Relaxed structures from a DFT study of interstitial H near the interface of amorphous Al2O3 on amorphous InGa3Zn2O8

They can include metastable forms and reference structures, such as a clean host or a free molecule. Learned potentials proposed many of the starting structures, and made any amorphous part.

A periodic cell (Al104Ga60HIn20O316Zn40, charge +1), relaxed in HSE06:
541
Lattice="11 11 0 -11 11 0 0 0 25.3497" pbc="T T T"
Ga -2.639 3.937 0.217
O -3.145 9.365 0.216
O 7.866 9.364 0.226
Ga -2.63 14.939 0.22
O 0.266 9.904 0.272
O 0.278 20.905 0.282
In 2.527 3.9 0.403
In 2.526 14.901 0.396
O -5.403 7.196 0.673
O 5.621 7.194 0.726
Zn -3.497 11.3 0.688
Zn 7.533 11.306 0.701
Zn -7.41 11.689 0.674
Zn 3.576 11.687 0.669
Ga -1.427 9.087 0.919
Ga -5.461 16.24 0.944
Ga 5.537 16.238 0.936
Ga -1.417 20.088 0.925
Ga 3.426 7.335 0.978
Ga 3.454 18.338 0.965
O -2.06 5.493 1.137
O 3.682 5.469 1.114
O -2.053 16.494 1.143
O 3.683 16.468 1.109
In -0.032 6.194 1.222
O 1.502 7.719 1.168
O -5.217 14.184 1.198
O 5.791 14.187 1.192
In -0.021 17.195 1.233
O 1.523 18.719 1.168
O -2.028 2.862 1.599
O -2.015 13.863 1.594
Zn -0.067 13.887 1.648
O 0.34 1.003 1.739
Zn -0.08 2.888 1.656
O -7.716 10.131 1.75
O 3.27 10.131 1.745
O 0.338 11.999 1.724
O -8.033 13.31 1.675
O 2.964 13.312 1.668
Zn -9.556 9.685 1.886
Zn 1.43 9.692 1.88
O -2.028 10.541 2.141
O 8.979 10.541 2.149
O -4.73 11.355 2.2
O 6.282 11.355 2.195
O 0.734 4.49 2.335
O -1.129 7.8 2.319
O 0.737 15.49 2.34
O -1.125 18.802 2.324
Ga -4.958 13.103 2.619
Ga 6.043 13.099 2.611
O -7.059 7.821 2.738
O 3.92 7.823 2.742
O -5.011 5.516 2.767
Zn -2.696 6.417 2.761
O -5.015 16.513 2.781
Zn -2.699 17.419 2.765
O -3.756 8.006 3.079
O 7.247 8.005 3.11
Ga -0.713 11.392 3.116
Ga 10.289 11.391 3.131
Zn -2.335 3.677 3.274
Ga -5.383 7.288 3.309
Ga 5.607 7.296 3.291
Zn -2.322 14.685 3.267
Ga -7.135 9.893 3.454
Ga 3.841 9.895 3.453
In -3.709 10.008 3.465
In 7.285 10.011 3.476
Ga -8.181 13.025 3.456
Ga 2.821 13.03 3.452
O 0.365 9.846 3.585
O 0.376 20.846 3.592
O 4.65 13.551 3.85
O 0.948 6.744 3.888
O 7.274 13.443 3.944
O -3.717 13.456 3.933
O -6.353 13.553 3.861
Zn -6.226 15.589 3.91
Zn 4.774 15.587 3.9
O 0.942 17.74 3.885
Ga -0.296 8.088 3.955
Ga -0.296 19.089 3.959
Ga 1.252 4.836 4.066
O -8.118 11.367 4.149
O 2.86 11.372 4.14
Ga 1.254 15.831 4.074
O -1 1.829 4.291
O -2.315 5.242 4.303
Zn 2.804 7.147 4.287
O -0.997 12.822 4.285
O -2.316 16.243 4.306
Zn 2.801 18.138 4.264
O -5.572 9.758 4.397
O 5.411 9.764 4.383
O 1.753 2.965 4.575
O 1.752 13.967 4.57
O 3.094 5.215 4.667
O 3.1 16.219 4.655
O -8.028 8.909 4.998
O 2.947 8.928 5.007
O -2.412 10.672 4.976
O 8.613 10.668 4.97
O -5.84 7.204 5.135
O 5.119 7.221 5.125
Zn -9.391 10.314 5.097
Zn 1.587 10.345 5.109
Ga -2.7 12.524 5.204
Ga 8.301 12.513 5.217
O -0.978 8.024 5.63
Ga -5.552 13.464 5.571
Ga 5.477 13.459 5.553
O -5.113 15.262 5.635
O 5.9 15.264 5.616
O -0.953 19.049 5.641
Zn -0.313 2.934 5.849
O 0.515 4.713 5.808
O 0.519 15.708 5.819
Ga -6.378 8.827 5.947
Ga 4.603 8.851 5.948
Zn -0.302 13.915 5.856
O -4.371 12.183 6.116
O 6.635 12.163 6.12
In -3.2 4.981 6.204
In -3.196 15.97 6.207
Zn 4.807 5.888 6.418
Zn 4.803 16.864 6.419
O -2.25 2.853 6.506
In 2.441 3.902 6.496
O -2.248 13.853 6.5
In 2.434 14.866 6.506
Zn -0.263 6.345 6.585
Zn -0.249 17.353 6.593
In -1.883 9.572 6.713
In 9.091 9.56 6.72
O 0.58 10.288 6.702
O -6.99 13.421 6.75
O 4.04 13.447 6.726
O -10.292 10.322 6.752
O -6.465 10.426 6.981
O 4.527 10.434 6.977
O 7.08 9.177 7.237
O -3.907 9.18 7.267
Ga -4.691 10.823 7.333
Ga 6.291 10.82 7.374
O 0.953 13.476 7.442
O 0.959 2.52 7.45
O -1.817 5.714 7.469
O 1.321 7.054 7.488
O -1.817 16.731 7.465
O 1.336 18.085 7.465
Zn -9.375 11.713 7.641
O 3.634 5.088 7.739
O -4.692 5.999 7.664
O -6.752 8.021 7.748
O 3.618 16.086 7.732
O -4.688 17.016 7.654
O 4.218 8.036 7.763
Ga 0.859 8.749 7.786
Zn 1.49 11.604 7.758
Ga 0.9 19.777 7.821
O -2.129 11.257 8.094
O 8.867 11.258 8.1
Ga 4.427 12.919 8.434
O -0.884 8.838 8.479
Ga -6.558 12.897 8.455
In -2.958 13.2 8.486
In 8.031 13.217 8.489
O -0.861 19.845 8.46
Ga -7.113 9.738 8.635
Ga 3.856 9.774 8.65
Zn 2.873 6.704 8.709
O -4.886 12.123 8.7
O 6.11 12.166 8.694
Zn 2.855 17.68 8.694
In -4.819 7.81 8.794
In 6.165 7.825 8.776
O 2.043 9.498 8.924
O -7.864 11.702 8.886
O 3.139 11.726 8.865
Ga -5.561 15.828 8.927
Ga 5.442 15.823 8.948
O -8.887 9.385 9.035
O -3.89 14.973 9.031
O -3.883 3.984 9.089
Ga 0.357 2.74 9.215
Zn -2.238 5.141 9.241
Ga 0.365 13.726 9.211
Zn -2.227 16.108 9.223
O -1.353 14.21 9.544
O -1.354 3.227 9.557
O 5.466 9.701 9.62
O -6.513 14.28 9.649
O 4.473 14.294 9.642
O -5.586 9.649 9.717
O 0.26 11.866 9.698
O 0.233 0.903 9.756
Ga -1.399 10.938 9.8
Ga 9.577 10.965 9.814
O 1.594 3.924 9.903
Ga -1.485 7.905 9.934
O 1.591 14.935 9.862
Ga -1.508 18.905 9.893
O -6.138 6.291 9.973
O 4.855 6.285 9.96
O -3.204 7.298 9.972
O -3.231 18.336 9.97
Zn -9.148 10.969 10.287
O -0.93 6.225 10.392
Zn 1.937 11.04 10.358
O -0.968 17.228 10.368
Zn -4.684 11.214 10.56
Zn 6.27 11.247 10.561
O -2.784 12.003 10.569
O 8.192 12.026 10.569
O 2.057 17.853 10.614
O 2.118 6.899 10.655
Ga 3.104 3.345 10.842
Ga 3.079 14.338 10.835
O -1.205 9.474 10.997
O -1.211 20.472 10.971
In 0.737 5.396 11.22
In 0.673 16.351 11.195
O 2.991 9.796 11.343
O 2.445 12.736 11.512
O -8.303 9.873 11.588
O -8.52 12.734 11.563
In -1.876 2.611 11.68
In -1.846 13.585 11.697
Zn -3.164 17.306 11.729
Zn -3.119 6.325 11.764
Ga 4.433 6.365 11.761
Ga 4.496 17.321 11.784
Ga 2.205 8.283 11.909
Ga 2.184 19.169 11.878
O 3.6 15.639 12.048
O 0.01 3.491 12.12
O 3.572 4.656 12.055
O -5.642 12.041 12.062
O 5.327 12.019 12.082
O -0.027 14.524 12.093
O -2.81 15.445 12.138
O -2.784 4.46 12.161
O -4.888 6.898 12.433
O 6.074 6.903 12.41
Zn -7.309 11.252 12.445
Zn 3.681 11.15 12.539
Ga 0.962 1.758 12.664
O -0.715 1.04 12.776
O -0.702 12.034 12.819
Ga 1.072 12.524 12.796
Ga -1.169 20.085 12.814
Ga -1.131 9.123 12.861
O 3.507 7.468 12.983
O -2.484 7.859 12.977
O 0.635 8.332 12.999
O 3.522 18.446 12.956
O -2.508 18.832 12.958
O 0.631 19.337 13.009
H -9.371 10.327 13.074
O 0.633 5.657 13.3
O 0.655 16.643 13.287
Ga 6.205 12.849 13.425
Ga -4.784 12.853 13.438
Ga 6.736 8.233 13.541
O 1.98 11.049 13.517
Ga -4.24 8.24 13.566
O -2.947 13.097 13.624
O 8.05 13.099 13.623
O -9.165 11.072 13.658
O -4.985 14.66 13.704
O 6.015 14.658 13.697
Al -3.165 4.097 13.848
O -4.432 10.033 13.802
O 6.585 10.027 13.794
Zn -6.852 15.143 13.79
Al -3.158 15.097 13.835
Zn 4.133 15.113 13.789
Al 0.176 4.094 13.94
Al 0.163 15.057 13.867
O 1.403 2.796 14.049
O 1.388 13.782 14.036
Al 0.718 7.077 14.287
Al 0.711 18.05 14.277
O 9.719 10.025 14.389
O -1.275 10.02 14.461
O -1.468 4.03 14.619
Ga -1.544 11.934 14.59
Ga 9.461 11.947 14.562
O -1.462 15.025 14.604
O -3.492 5.613 14.808
Al -7.237 7.498 14.813
Al 3.769 7.51 14.821
O -3.486 16.611 14.801
O 4.23 5.718 15.026
O 4.219 16.705 15.017
O -5.217 7.615 15.109
O 5.798 7.617 15.105
O -7.605 9.294 15.107
O 3.419 9.308 15.096
O -5.476 12.355 15.131
O 5.55 12.356 15.136
Al 2.049 10.473 15.152
O 2.12 6.822 15.264
O -0.647 7.281 15.348
Al -4.514 10.835 15.341
Al 6.508 10.834 15.328
O 2.112 17.814 15.259
O -0.662 18.282 15.314
Al -8.941 10.461 15.352
O 3.335 3.454 15.529
O 3.332 14.429 15.52
Al -5.11 5.798 15.641
Al -5.098 16.796 15.638
Al -2.21 6.494 15.748
Al 1.515 2.547 15.823
O 0.863 4.328 15.826
Al 1.517 13.514 15.814
O 0.856 15.303 15.838
Al -2.216 17.49 15.752
O -0.433 1.924 15.86
Al 2.574 5.155 15.862
O -2.924 11.378 15.92
O 8.107 11.364 15.915
O -0.427 12.913 15.872
Al 2.556 16.133 15.854
Al -1.044 19.999 15.863
Al -1.01 8.995 15.966
O 0.726 9.648 16.036
O -2.699 8.216 16.107
O -8.643 12.018 16.051
O 2.338 11.957 16.051
O -2.69 19.228 16.106
O 0.643 20.673 16.098
Al -6.171 13.706 16.184
Al 4.836 13.697 16.179
Al -1.182 3.55 16.398
Al -1.147 14.56 16.384
O -5.232 9.791 16.54
O 5.786 9.801 16.532
O -5.136 15.134 16.496
O 5.856 15.134 16.493
Al 4.12 9.356 16.741
Al -4.361 8.214 16.764
Al 6.637 8.218 16.754
Al -6.886 9.325 16.774
O -1.963 5.181 16.946
O -1.948 16.181 16.943
O -2.857 2.868 16.972
O -6.905 7.619 17.024
O 4.11 7.644 17.018
O -2.836 13.87 16.97
O -4.258 6.376 17.19
O -4.237 17.381 17.179
Al -3.63 4.429 17.378
Al -3.614 15.418 17.374
O -8.123 10.204 17.536
Al -2.959 12.207 17.491
Al 8.052 12.201 17.484
O 2.646 5.315 17.607
O 2.966 10.2 17.642
O 2.636 16.295 17.599
O 4.402 12.946 17.671
O -6.605 12.952 17.676
O 1.625 2.603 17.77
Al 1.219 9.628 17.766
O 1.638 13.58 17.76
Al 1.136 20.614 17.841
Al -8.241 12.05 17.923
Al 2.775 12.03 17.911
O -0.721 9.128 18.09
O -0.596 3.483 18.191
Al 2.942 6.983 18.155
O 1.485 7.965 18.239
O -0.574 14.485 18.191
Al 2.921 17.958 18.151
O -0.7 20.126 18.238
O 6.63 11.612 18.341
O 1.48 18.951 18.255
Al 1.288 4.356 18.366
O -4.375 11.607 18.352
Al 1.275 15.34 18.358
Al 0.014 1.827 18.548
O -4.075 8.528 18.494
O 6.936 8.535 18.48
O -1.528 11.834 18.462
O 9.458 11.831 18.492
Al 0.029 12.815 18.52
O 0.211 5.74 18.594
O -10.005 11.248 18.593
O 0.998 11.222 18.571
O 0.214 16.738 18.622
Al -3.662 17.833 18.945
Al -1.446 5.073 18.955
Al -3.66 6.831 18.952
Al -0.157 7.448 18.958
Al -1.443 16.064 18.966
Al -0.171 18.444 18.996
O -3.404 4.792 19.096
O -1.912 6.875 19.084
O -3.403 15.777 19.093
O -1.92 17.859 19.095
Al -5.768 12.537 19.215
Al 5.229 12.555 19.218
Al -1.428 10.275 19.326
Al 6.468 10.061 19.399
Al 9.543 10.28 19.39
Al -4.542 10.031 19.454
O -6.25 9.366 19.571
O 4.814 9.357 19.649
O -7.52 11.92 19.654
O 3.487 11.939 19.668
O 3.554 6.8 19.777
O 3.555 17.783 19.768
O 1.982 4.262 20.079
O -4.951 6.443 20.11
O 6.048 6.435 20.096
O -4.952 13.899 20.143
O 6.058 13.909 20.136
O 1.983 15.25 20.074
O -2.914 10.14 20.209
O 8.045 10.094 20.245
O 0.58 12.909 20.234
O 0.569 1.93 20.255
Al -9.929 11.183 20.494
Al 1.097 11.162 20.464
Al -4.768 15.693 20.53
Al 6.23 15.699 20.534
Al -6.025 7.845 20.577
Al 5 7.835 20.635
O 2.203 9.749 20.592
O -8.841 9.751 20.58
O -5.214 11.449 20.633
O 5.799 11.465 20.629
O -1.124 4.707 20.676
O 0.279 7.505 20.675
Al -7.151 10.457 20.67
Al 3.878 10.476 20.676
O -1.128 15.701 20.69
O 0.261 18.499 20.712
Al 3.038 5.51 20.835
O -0.446 10.33 20.755
Al 3.037 16.496 20.83
O -0.483 21.383 20.811
Al 1.406 14.033 21.245
Al 1.402 3.053 21.257
O 4.46 4.605 21.399
O -4.662 8.705 21.444
O 4.459 15.59 21.392
Al 0.133 5.838 21.534
Al 1.819 8.159 21.53
Al -4.337 12.801 21.487
Al 6.665 12.815 21.484
Al 1.802 19.162 21.536
O 6.342 8.59 21.604
Al 0.14 16.82 21.552
O -7.317 8.24 21.848
O 1.888 6.262 21.929
O 3.683 8.197 21.881
Al -3.282 9.616 21.862
Al 7.697 9.572 21.904
O 1.902 17.266 21.928
O -3.725 4.876 22.032
O 8.34 13.347 21.977
O -2.665 13.359 21.968
O -3.735 15.884 22.038
Al -2.04 4.218 22.144
Al -2.056 15.212 22.144
O -9.9 11.427 22.285
O 1.099 11.418 22.26
O 2.778 13.443 22.252
O -8.225 13.461 22.258
O 0.501 3.999 22.398
O 0.527 14.998 22.393
O -7.01 10.94 22.475
O 4.004 10.929 22.484
Al -0.279 10.193 22.573
Al -0.286 21.197 22.61
O -1.814 9.074 22.699
Al -6.773 14.387 22.662
Al 4.223 14.377 22.657
O -1.811 20.061 22.725
O -1.133 6.046 22.762
O -3.8 11.129 22.827
O -5.294 13.438 22.848
O 5.711 13.444 22.847
O -1.123 17.025 22.79
O 7.194 11.103 22.852
O 0.902 8.842 23.03
Al -8.429 11.837 23.049
Al 2.57 11.819 23.037
O 0.907 19.849 23.041
Al -4.349 5.777 23.43
O -5.906 6.43 23.369
O 5.082 6.405 23.447
Al -4.349 16.779 23.445
Al -1.671 7.491 23.529
Al -6.714 7.936 23.452
Al 4.294 7.926 23.482
Al -5.535 10.833 23.492
Al 5.464 10.815 23.522
Al -2.461 12.393 23.465
Al 8.524 12.365 23.465
Al -1.667 18.476 23.549
O -1.679 3.78 23.94
O -0.967 11.49 23.859
O 10.027 11.485 23.883
O -1.677 14.75 23.934
O -3.347 7.133 23.998
O -3.34 18.119 24.033
Al 0.085 3.977 24.069
O -5.516 9.156 24.076
O 5.466 9.153 24.141
Al 0.088 14.978 24.06
O -6.888 14.479 24.42
O 4.113 14.488 24.414
O -8.03 8.042 24.62
O 2.961 8.04 24.633
O -8.847 11.565 24.701
O 2.146 11.551 24.687
O -4.308 4.604 24.823
Al 1.123 8.405 24.772
Al -5.233 13.588 24.771
Al 5.763 13.587 24.767
O -4.301 15.592 24.83
Al 1.133 19.403 24.778
O -5.82 11.853 24.902
O 5.168 11.863 24.906
O -3.42 12.91 24.867
O 7.58 12.912 24.866
O 0.97 5.157 25.009
O -0.666 7.717 24.976
Al -4.352 8.202 25.028
O 0.967 16.157 25.009
O -0.652 18.715 24.988
O 0.561 2.604 25.069
Al 6.654 8.195 25.059
O 0.568 13.603 25.059
Al 0.444 0.762 25.227
Al 0.438 11.759 25.21
